Relaxed surfaces of Fe2Al3 (I4/mmm)

Miller indices refer to the conventional cell with roughly a = 2.9 Å, c = 14.3 Å. A slab's termination, or an adsorbate's site, needn't be the most stable one. Unless it was free, the lattice is the bulk crystal's, which may come from another functional.

A (001) slab with OH added as an adsorbate (Al12Fe8HO), relaxed in RPBE with the first 12 atoms held:
22
Lattice="4.1956 4.1933 0 -4.1956 4.1933 0 0 0 19.5817" pbc="T T F"
Al 0 0 5.846
Al -2.098 2.097 5.846
Al 2.098 2.097 5.846
Al 0 4.193 5.846
Fe 0 2.097 7.05
Fe -2.098 4.193 7.05
Fe 2.098 4.193 7.05
Fe 0 6.29 7.05
Al 0 0 8.541
Al -2.098 2.097 8.541
Al 2.098 2.097 8.541
Al 0 4.193 8.541
Fe -0.007 2.103 9.93
Fe -2.09 4.186 9.938
Fe 2.14 4.151 10.102
Fe -0.044 6.334 10.12
Al -2.085 2.099 11.197
Al -0.003 4.18 11.197
Al 0.077 0.097 11.379
Al 2 2.02 11.379
O 1.011 1.086 12.854
H -2.63 4.728 13.436

A (001) slab with OH added as an adsorbate (Al12Fe8HO), relaxed in RPBE with the first 12 atoms held:
22
Lattice="4.1956 4.1933 0 -4.1956 4.1933 0 0 0 19.5817" pbc="T T F"
Al 0 0 5.846
Al -2.098 2.097 5.846
Al 2.098 2.097 5.846
Al 0 4.193 5.846
Fe 0 2.097 7.05
Fe -2.098 4.193 7.05
Fe 2.098 4.193 7.05
Fe 0 6.29 7.05
Al 0 0 8.541
Al -2.098 2.097 8.541
Al 2.098 2.097 8.541
Al 0 4.193 8.541
Fe 0 2.074 10.009
Fe -2.119 4.192 10.012
Fe 2.119 4.192 10.012
Fe 0 6.318 10.043
Al -2.089 2.095 11.219
Al 2.089 2.095 11.219
Al 0 4.188 11.207
Al 0 0.017 11.495
O 0 0.266 13.257
H 0 7.904 13.869

A (001) slab with N added as an adsorbate (Al12Fe8N), relaxed in RPBE with the first 12 atoms held:
21
Lattice="4.1956 4.1933 0 -4.1956 4.1933 0 0 0 19.5817" pbc="T T F"
Al 0 0 5.846
Al -2.098 2.097 5.846
Al 2.098 2.097 5.846
Al 0 4.193 5.846
Fe 0 2.097 7.05
Fe -2.098 4.193 7.05
Fe 2.098 4.193 7.05
Fe 0 6.29 7.05
Al 0 0 8.541
Al -2.098 2.097 8.541
Al 2.098 2.097 8.541
Al 0 4.193 8.541
Fe 0 2.096 9.769
Fe -2.098 4.193 9.997
Fe 2.098 4.193 9.997
Fe 0 6.291 10.178
Al 0 0.154 11.302
Al -1.944 2.097 11.302
Al 1.944 2.097 11.302
Al 0 4.041 11.301
N 0 2.098 11.95

A (001) slab with N added as an adsorbate (Al12Fe8N), relaxed in RPBE with the first 12 atoms held:
21
Lattice="4.1956 4.1933 0 -4.1956 4.1933 0 0 0 19.5817" pbc="T T F"
Al 0 0 5.846
Al -2.098 2.097 5.846
Al 2.098 2.097 5.846
Al 0 4.193 5.846
Fe 0 2.097 7.05
Fe -2.098 4.193 7.05
Fe 2.098 4.193 7.05
Fe 0 6.29 7.05
Al 0 0 8.541
Al -2.098 2.097 8.541
Al 2.098 2.097 8.541
Al 0 4.193 8.541
Fe 2.089 4.2 9.999
Fe 0.008 6.283 9.999
Fe 0.059 2.037 10.104
Fe -2.157 4.253 10.104
Al 0.017 4.211 11.182
Al 2.08 6.273 11.182
Al 2.26 2.259 11.329
Al 4.033 4.031 11.329
N 1.049 1.048 11.751
